Relaxed structures: amorphous Ta62Sr21Nb17 oxide

A learned potential made each cell by melting and quenching, and DFT then relaxed it at 0 K.

A cell of the glass, with its volume free (Nb5O67Sr7Ta19), relaxed in r2SCAN+rVV10:
98
Lattice="11.4115 0 0 0 11.4115 0 0 0 11.4115" pbc="T T T"
O 7.388 9.036 0.41
Nb 8.787 1.214 0.64
Nb 10.322 6.043 0.678
O 8.555 3.174 0.816
O 6.149 3.858 0.916
O 4.595 8.649 0.98
O 1.622 1.492 1.075
O 0.092 7.231 1.316
O 10.442 1.015 1.623
O 8.815 6.819 1.631
Sr 5.009 6.097 1.65
O 9.984 9.622 1.736
O 1.176 10.251 1.85
O 7.587 1.038 1.926
O 10.466 4.542 1.921
Sr 4.039 2.079 1.977
Ta 8.411 8.798 2.033
O 4.836 11.241 2.196
Ta 0.655 0.419 2.474
Nb 7.237 3.294 2.545
O 3.433 4.372 2.561
Ta 5.406 9.578 2.579
O 6.616 7.636 2.795
O 2.644 7.014 2.949
O 7.284 10.059 3.029
O 6.979 5.026 3.233
Sr 0.419 8.324 3.427
O 6.018 2.405 3.52
O 2.134 1.263 3.562
O 8.83 2.958 3.557
Nb 2.492 5.406 3.724
Ta 10.436 4.172 3.754
O 9.128 8.082 3.83
O 0.557 5.376 3.937
Ta 7.861 6.667 3.966
O 4.549 9.149 4.089
O 0.127 11.052 4.222
O 11.396 2.664 4.407
Sr 7.62 0.621 4.549
O 9.239 5.337 4.661
Ta 1.674 1.953 5.245
O 3.605 5.788 5.247
O 2.404 3.625 5.268
O 6.989 6.838 5.533
O 9.3 10.864 5.914
Ta 11.045 10.586 6.038
Sr 4.9 7.903 6.129
O 11.372 8.679 6.132
O 3.109 1.101 6.183
O 2.017 10.091 6.311
O 7.849 2.102 6.538
O 0.389 1.107 6.631
Sr 7.437 4.679 6.626
O 0.953 5.052 6.888
Nb 2.669 5.124 6.88
O 2.515 7.308 6.872
O 4.981 10.266 6.906
Ta 3.401 10.972 7.319
Ta 1.391 8.565 7.549
O 5.173 5.785 7.645
O 3.417 3.463 7.714
O 8.782 6.148 8.017
O 11.348 10.481 8.048
O 5.731 1.725 8.254
Ta 7.71 1.708 8.316
Ta 11.347 0.983 8.603
O 7.606 11.216 8.609
O 2.728 9.554 8.667
O 9.677 1.693 8.791
O 7.648 3.637 8.805
O 2.834 5.668 8.831
O 3.278 0.732 8.907
Ta 4.254 2.499 9.028
O 0.843 7.545 9.06
O 7.597 8.472 9.159
O 1.208 2.201 9.26
Ta 4.832 5.901 9.453
Ta 8.393 6.755 9.625
O 4.621 7.804 9.582
O 5.31 3.936 9.817
Ta 7.281 10.054 10.099
O 0.329 0.164 10.328
O 6.63 5.978 10.308
Ta 1.868 6.391 10.35
O 5.435 10.325 10.279
O 7.454 1.885 10.516
O 9.899 7.416 10.568
Ta 2.074 1.043 10.718
Ta 7.342 3.855 10.737
O 8.872 5.096 10.741
Ta 3.866 9.195 10.739
O 3.553 2.302 10.86
O 0.485 5.331 10.933
O 8.753 11.05 10.975
O 3.581 5.801 11.095
O 2.256 8.121 11.107
O 2.865 10.792 11.131
Sr 11.404 9.313 11.158

A cell of the glass, with its volume free (Nb6O71Sr6Ta20), relaxed in r2SCAN+rVV10:
103
Lattice="11.4576 0 0 0 11.4576 0 0 0 11.4576" pbc="T T T"
Nb 10.559 5.839 0.392
Ta 8.921 8.829 0.417
O 6.008 0.06 0.502
Ta 9.506 0.409 0.645
O 7.115 8.3 0.589
Sr 7.366 3.874 0.78
Sr 2.195 7.868 0.837
O 4.298 6.538 0.932
Sr 1.465 0.875 1.124
O 8.369 1.678 1.101
Sr 3.299 4.243 1.213
O 4.63 9.27 1.33
O 9.824 7.56 1.447
O 9.793 4.39 1.492
Nb 5.576 7.624 1.664
O 0.43 5.942 1.801
O 9.016 10.16 1.866
O 1.035 3.227 1.977
O 10.776 0.597 2.071
O 7.015 6.179 2.227
Ta 5.387 10.976 2.209
O 3.55 0.384 2.327
O 5.488 3.612 2.279
Ta 11.164 4.144 2.855
O 2.098 8.576 3.135
O 6.819 10.05 3.103
O 5.958 1.088 3.194
O 5.14 7.761 3.483
O 3.394 3.681 3.694
Sr 11.221 7.686 3.68
O 1.228 0.656 3.832
Ta 5.157 2.682 3.824
O 9.576 5.46 3.792
Ta 8.012 6.384 3.803
O 10.484 2.703 3.859
O 8.661 8.118 3.885
O 4.419 10.147 3.881
Ta 10.684 0.759 4.012
Ta 8.544 10.12 3.977
O 8.739 0.539 4.082
O 10.535 10.209 4.133
Nb 2.994 0.08 4.209
O 0.773 5.079 4.222
O 3.091 6.487 4.254
Ta 3.496 8.458 4.395
Nb 2.511 4.842 4.861
O 3.927 1.446 4.984
O 6.198 3.54 5.086
O 6.918 6.032 5.273
O 2.442 10.08 5.315
O 10.942 1.099 5.918
O 8.445 9.812 5.944
O 10.791 7.224 6.024
O 1.929 3.385 6.067
O 3.747 7.953 6.251
O 4.114 4.833 6.418
O 10.756 4.398 6.507
Ta 6.171 4.825 6.61
O 1.964 5.942 6.781
O 8.645 2.307 6.921
Nb 10.476 2.645 7.032
Sr 0.943 10.986 7.085
Ta 0.051 6.146 7.252
O 7.928 4.958 7.503
O 6.093 3.237 7.737
Ta 2.61 3.956 7.748
Ta 8.719 9.341 7.743
O 5.625 6.335 7.788
Ta 3.8 6.783 7.769
O 7.959 7.628 7.888
O 3.112 10.783 8.101
O 10.534 9.819 8.223
O 0.27 1.678 8.274
O 3.29 2.344 8.33
O 0.594 7.622 8.391
O 7.552 10.503 8.511
Ta 7.787 3.005 8.589
O 0.926 4.169 8.551
O 10.123 5.908 8.667
O 9.828 3.166 8.909
O 3.355 5.294 8.93
Nb 8.408 6.152 9.099
O 3.582 8.047 9.119
O 5.254 0.86 9.285
Ta 3.488 9.963 9.619
O 7.594 1.571 9.756
O 7.504 4.459 9.834
Ta 11.344 8.768 9.824
Ta 0.138 2.783 9.91
O 9.283 8.335 9.9
O 5.388 9.813 9.943
Ta 3.781 1.724 10.073
Ta 6.627 11.261 10.118
O 1.658 9.452 10.25
O 1.888 2.4 10.632
O 11.318 4.423 10.847
O 3.214 0.04 10.878
O 0.177 7.235 10.93
O 10.772 1.403 10.977
O 8.804 6.116 11.021
O 8.335 10.71 10.983
O 4.594 2.906 11.164
O 10.728 9.866 11.347

A cell of the glass, with its volume free (Nb5O67Sr7Ta19), relaxed in r2SCAN+rVV10:
98
Lattice="10.9915 0 0 0 10.9915 0 0 0 10.9915" pbc="T T T"
Ta 6.395 1.212 0.052
O 4.796 2.618 0.094
O 2.164 10.457 0.127
O 4.73 0.228 0.15
O 9.943 0.063 0.317
O 7.47 8.073 0.479
Nb 3.168 1.376 0.745
Ta 4.732 4.492 0.751
O 1.126 1.497 0.941
O 7.396 2.606 0.903
O 0.156 4.009 1.049
Ta 1.828 5.061 0.976
O 6.167 6.106 1.156
O 2.931 3.358 1.394
O 9.725 8.668 1.445
Sr 9.627 6.135 1.5
O 1.085 6.642 1.641
O 4.728 8.602 2.037
Sr 1.16 9.217 2.035
O 3.652 5.563 2.051
O 6.022 1.112 2.303
Ta 6.521 7.718 2.257
O 3.191 0.808 2.472
O 5.318 3.768 2.559
O 8.735 3.935 2.622
O 7.333 9.59 2.584
Sr 10.526 2.016 2.747
Ta 7.128 2.916 2.829
O 8.152 7.237 3.15
O 10.199 10.565 3.154
O 1.74 4.677 3.424
Ta 9.267 9.054 3.449
O 8.105 1.478 3.617
Nb 6.667 0.054 3.728
Ta 3.623 4.228 3.653
O 10.308 5.554 3.719
O 2.595 7.395 3.714
O 5.668 7.31 3.934
Ta 4.075 8.546 3.932
O 10.792 8.042 3.983
O 2.581 9.844 3.952
Ta 0.997 6.391 4.177
O 5.04 10.284 4.195
O 3.587 2.485 4.409
O 7.069 4.099 4.433
Nb 2.753 0.742 4.465
O 1.061 1.246 4.583
Ta 8.951 4.556 4.593
O 8.028 9.8 4.933
O 9.88 3.127 5.12
O 4.114 5.197 5.052
O 6.176 1.262 5.282
O 1.183 6.072 5.907
O 4.353 8.324 5.885
O 8.744 5.729 6.092
Sr 6.053 6.249 6.115
O 3.14 0.228 6.317
O 10.057 9.99 6.527
O 1.523 9.081 6.815
Sr 10.663 1.752 6.858
O 8.371 0.874 7.048
Ta 8.111 9.737 6.953
Ta 6.574 1.333 7.082
O 7.046 3.289 7.102
O 7.941 7.888 7.104
O 1.962 2.673 7.323
Ta 3.326 9.141 7.286
O 6.34 10.381 7.359
O 4.753 2.163 7.818
O 4.701 4.859 7.851
Ta 9.157 6.304 7.889
O 10.68 7.448 7.852
Nb 3.016 1.38 7.999
Sr 2.273 5.446 8.003
Ta 0.039 9.339 7.995
O 10.17 4.725 8.301
O 0.915 0.136 8.408
O 7.371 5.502 8.442
Nb 5.978 3.829 8.526
O 3.176 7.769 8.473
O 3.733 10.437 8.593
O 8.98 9.744 8.755
O 6.679 1.845 9.266
O 5.773 7.452 9.464
O 10.644 2.169 9.68
O 8.811 7.246 9.671
O 2.487 1.679 9.807
O 0.021 9.318 10.008
Ta 10.441 3.999 10.145
O 0.989 5.205 10.132
Ta 7.031 6.481 10.233
O 6.1 4.645 10.311
Ta 0.609 0.445 10.398
Sr 4.127 8.952 10.529
O 3.393 5.253 10.634
O 8.851 4.746 10.673
Ta 8.996 9.41 10.759
O 7.484 10.636 10.883

A cell of the glass, with its volume free (Nb5O66Sr6Ta19), relaxed in r2SCAN+rVV10:
96
Lattice="11.013 0 0 0 11.013 0 0 0 11.013" pbc="T T T"
O 4.433 4.729 0.15
O 9.445 1.218 0.187
O 3.585 10.489 0.231
O 8.623 8.261 0.309
Sr 5.217 8.629 0.31
O 1.414 3.912 0.492
O 5.591 1.78 0.589
Sr 2.602 1.616 1.164
O 0.947 6.403 1.206
O 6.184 6.601 1.194
Sr 10.894 9.103 1.199
O 3.568 6.987 1.303
O 7.771 2.014 1.729
O 8.567 5.863 1.658
O 0.435 0.586 1.93
Ta 4.513 5.414 1.937
O 6.397 4.325 1.984
Ta 9.847 1.409 2.098
O 10.243 3.403 2.127
Ta 0.957 4.71 2.13
O 4.07 3.378 2.21
Ta 5.948 2.578 2.322
O 8.988 10.607 2.454
O 6.716 8.476 2.702
O 2.709 5.177 2.935
Ta 7.234 6.46 2.915
O 1.57 3.01 3.027
O 6.03 0.564 3.349
O 0.387 8.103 3.299
Ta 7.346 10.137 3.257
O 10.683 5.375 3.59
O 5.469 6.023 3.609
O 3.438 1.408 3.854
O 9.244 1.95 3.927
Ta 9.429 3.89 3.947
O 8.662 7.279 4.005
Ta 3.12 3.278 4.129
O 7.815 4.776 4.087
O 5.371 2.986 4.186
Ta 10.499 7.32 4.586
O 7.667 9.887 4.966
Nb 5.027 1.047 5.152
O 1.541 3.662 5.408
O 3.569 4.892 5.393
O 2.262 9.257 5.426
O 0.589 0.898 5.596
O 10.435 8.918 5.735
O 9.871 3.746 5.756
O 0.674 6.363 5.782
Sr 5.944 4.647 5.854
O 4.47 10.523 5.999
O 3.79 2.339 6.141
O 6.428 1.617 6.156
Ta 0.772 10.115 6.287
O 5.474 8.214 6.356
Ta 0.347 2.599 6.525
Ta 2.127 5.383 6.55
Sr 8.377 0.308 6.672
O 7.891 6.362 6.807
Ta 3.642 8.855 6.812
O 2.968 7.059 6.938
Nb 6.804 7.596 7.535
O 9.913 2.011 7.671
O 0.545 4.369 7.652
O 2.012 9.781 7.744
O 1.694 2.18 7.842
O 10.667 10.702 7.769
O 5.52 6.139 7.88
O 7.955 9.183 7.889
Ta 3.715 2.374 8.097
O 3.015 4.469 8.123
Sr 8.952 4.314 8.284
O 5.307 3.394 8.352
O 3.973 0.651 8.69
O 4.142 9.092 8.694
O 8.329 0.443 9.163
Ta 10.407 0.823 9.34
Nb 4.991 5.073 9.367
Ta 1.408 3.805 9.478
O 6.959 7.793 9.605
Nb 2.826 10.315 9.613
O 1.314 5.725 9.673
O 10.902 2.718 9.78
O 7.628 2.85 9.772
O 3.851 6.67 9.764
Ta 8.212 9.49 9.811
O 1.228 0.359 9.929
O 2.983 2.772 9.91
O 9.405 5.89 9.936
O 6.754 5.245 9.961
O 10.035 9.95 10.1
O 1.818 8.639 10.44
Ta 7.42 1.446 10.825
Nb 2.27 6.893 10.799
Ta 8.004 6.433 10.914
O 6.931 10.425 10.91

A cell of the glass, with its volume free (Nb5O67Sr7Ta19), relaxed in r2SCAN+rVV10:
98
Lattice="11.3355 0 0 0 11.3355 0 0 0 11.3355" pbc="T T T"
Ta 3.774 1.315 0.023
O 7.613 9.359 0.033
O 4.401 3.156 0.102
O 4.555 9.318 0.122
O 4.523 6.218 0.247
O 10.443 1.742 0.287
O 1.678 8.553 0.365
O 2.599 11.062 0.355
O 1.545 4.741 0.519
O 0.043 10.738 0.552
Nb 0.887 1.121 0.866
O 9.512 4.442 1.079
O 5.047 0.508 1.18
O 10.551 7.999 1.285
O 7.924 2.117 1.5
Ta 7.981 5.655 1.511
O 6.367 4.709 1.691
Ta 0.425 9.247 1.742
Ta 9.586 2.679 1.808
O 2.849 1.918 1.926
O 0.427 2.762 2.02
Nb 4.74 9.982 2.021
O 3.449 4.908 2.128
O 6.75 7.17 2.058
Ta 5.021 6.382 2.18
Sr 8.366 8.972 2.274
O 4.271 8.09 2.435
Sr 5.841 2.498 2.616
Nb 1.679 4.124 2.584
O 1.073 0.258 2.731
O 9.103 6.381 2.992
O 6.268 10.028 2.952
O 10.416 10.008 3.08
O 0.442 5.26 3.244
O 3.563 10.776 3.229
O 9.985 1.358 3.33
O 1.466 8.772 3.325
O 9.176 3.686 3.638
Ta 2.765 1.186 3.761
O 5.1 5.721 3.926
O 2.222 3.143 4.119
Ta 11.112 0.008 4.232
O 7.31 1.451 4.389
Nb 10.181 5.861 4.502
O 4.353 1.576 4.589
Ta 8.837 2.218 4.886
O 3.189 7.228 5.014
O 11.332 7.196 4.956
O 1.432 0.711 5.127
Ta 1.693 8.355 5.214
Sr 6.09 10.507 5.437
O 0.097 9.869 5.546
O 9.936 0.778 5.708
Ta 4.932 6.576 5.651
O 6.041 7.973 5.694
O 10.725 4.527 5.83
O 8.77 6.438 5.755
O 8.459 9.896 5.778
O 2.69 9.841 5.96
O 5.676 4.748 6.113
O 8.208 3.341 6.287
Sr 3.568 3.236 6.419
Ta 9.876 10.1 6.894
O 1.936 4.939 7.031
O 1.587 7.715 7.095
O 6.46 0.648 7.308
Ta 1.871 11.07 7.268
O 2.811 1.233 7.414
O 10.156 8.285 7.405
Ta 6.887 4.078 7.46
O 4.258 6.54 7.463
Ta 0.108 4.686 7.621
Ta 8.774 6.972 7.593
O 0.057 11.313 7.738
O 5.336 3.147 8.117
O 7.161 5.795 8.13
Ta 2.467 6.501 8.242
O 9.806 5.622 8.342
O 11.305 3.084 8.36
O 9.022 10.578 8.521
Nb 6.214 1.473 8.846
O 7.669 2.872 8.826
O 7.93 8.163 8.798
O 2.37 10.255 8.938
O 0.813 5.927 9.071
O 5.77 9.663 9.087
Sr 9.778 1.466 9.269
O 3.29 5.02 9.476
O 3.141 7.737 9.584
O 4.537 0.948 9.716
Sr 5.73 7.223 9.652
Ta 7.471 9.942 9.663
O 7.391 0.566 10.034
Ta 2.913 9.373 10.553
O 1.893 1.942 10.853
Sr 10.806 6.114 11.054
O 8.176 6.385 11.219
Ta 3.355 4.736 11.287

A cell of the glass, with its volume free (Nb6O71Sr6Ta20), relaxed in r2SCAN+rVV10:
103
Lattice="11.3843 0 0 0 11.3843 0 0 0 11.3843" pbc="T T T"
O 3.301 6.273 0.032
O 0.831 0.694 0.094
O 7.044 0.96 0.054
Ta 2.214 10.839 0.141
O 7.373 8.653 0.509
O 6.912 5.924 0.701
O 2.507 3.022 0.933
O 10.476 9.104 1.188
Sr 5.19 1.793 1.428
O 4.71 4.355 1.394
Sr 8.445 10.614 1.458
O 0.167 2.53 1.634
O 3.187 9.617 1.623
O 2.446 0.593 2.093
Ta 6.096 5.357 2.239
O 0.53 7.019 2.55
O 7.232 3.779 2.603
O 6.82 0.589 2.704
Ta 11.134 8.666 2.81
Ta 1.635 2.477 2.89
O 4.949 6.728 2.944
O 10.231 11.211 3.023
Nb 2.891 10.515 3.18
O 1.368 4.207 3.411
O 10.218 5.179 3.363
O 7.665 6.218 3.354
O 1.192 9.768 3.425
O 3.523 2.399 3.559
Ta 8.731 4.16 3.748
O 7.142 9.398 3.714
O 9.54 8.526 3.847
O 4.716 10.49 3.94
O 9.449 2.485 4.126
O 0.715 1.503 4.249
Ta 0.557 5.8 4.231
Nb 6.649 11.203 4.288
O 5.042 4.598 4.351
Ta 7.755 7.754 4.49
Ta 10.308 0.689 4.574
O 2.485 6.013 4.726
Ta 4.325 6.468 4.771
O 8.348 0.308 5.03
O 5.696 1.513 5.021
O 0.25 7.685 5.064
Ta 4.439 2.951 5.177
O 3.644 8.287 5.177
O 6.139 7.296 5.279
O 2.763 10.96 5.318
O 8.038 4.431 5.46
O 10.802 10.509 5.636
O 0.018 5.103 5.814
O 9.079 6.867 5.779
Nb 4.163 9.882 5.941
Ta 10.364 8.687 6.056
O 2.936 2.909 6.273
O 8.309 9.042 6.252
O 5.991 10.482 6.263
Sr 7.66 2.076 6.57
O 4.349 5.872 6.629
O 10.648 1.694 6.791
O 5.491 3.33 6.887
Ta 8.548 5.505 7.092
Sr 1.768 0.751 7.258
Sr 2.021 5.092 7.27
O 5.543 8.384 7.668
O 10.996 8.692 7.722
Ta 7.218 9.608 7.739
O 3.556 10.166 7.691
O 8.952 3.791 7.776
O 6.879 5.844 7.816
O 8.146 11.232 7.906
Ta 5.101 6.642 8.247
Nb 10.509 2.65 8.354
O 9.707 6.278 8.358
O 4.109 1.259 8.49
O 11.37 4.419 8.468
Ta 5.099 2.845 8.689
O 3.148 7.084 8.666
O 6.779 2.176 8.904
O 7.92 8.473 9.099
O 4.423 4.739 9.167
O 0.666 2.018 9.301
O 6.152 10.714 9.265
Ta 4.231 10.812 9.421
O 9.311 1.874 9.553
O 2.223 11.011 9.609
Ta 7.866 0.601 9.858
Ta 10.749 5.615 9.876
O 0.797 6.793 10.015
O 5.774 6.969 9.999
Sr 10.544 9.013 10.098
O 1.989 4.035 10.216
O 3.935 9.062 10.26
Ta 2.634 7.668 10.391
O 9.032 10.745 10.525
O 4.72 2.831 10.649
O 9.357 6.629 10.806
Nb 7.492 7.329 10.78
O 10.796 4.017 10.959
Ta 3.631 4.329 11.11
O 1.455 9.064 11.134
O 4.017 0.174 11.22
Nb 0.833 2.69 11.218
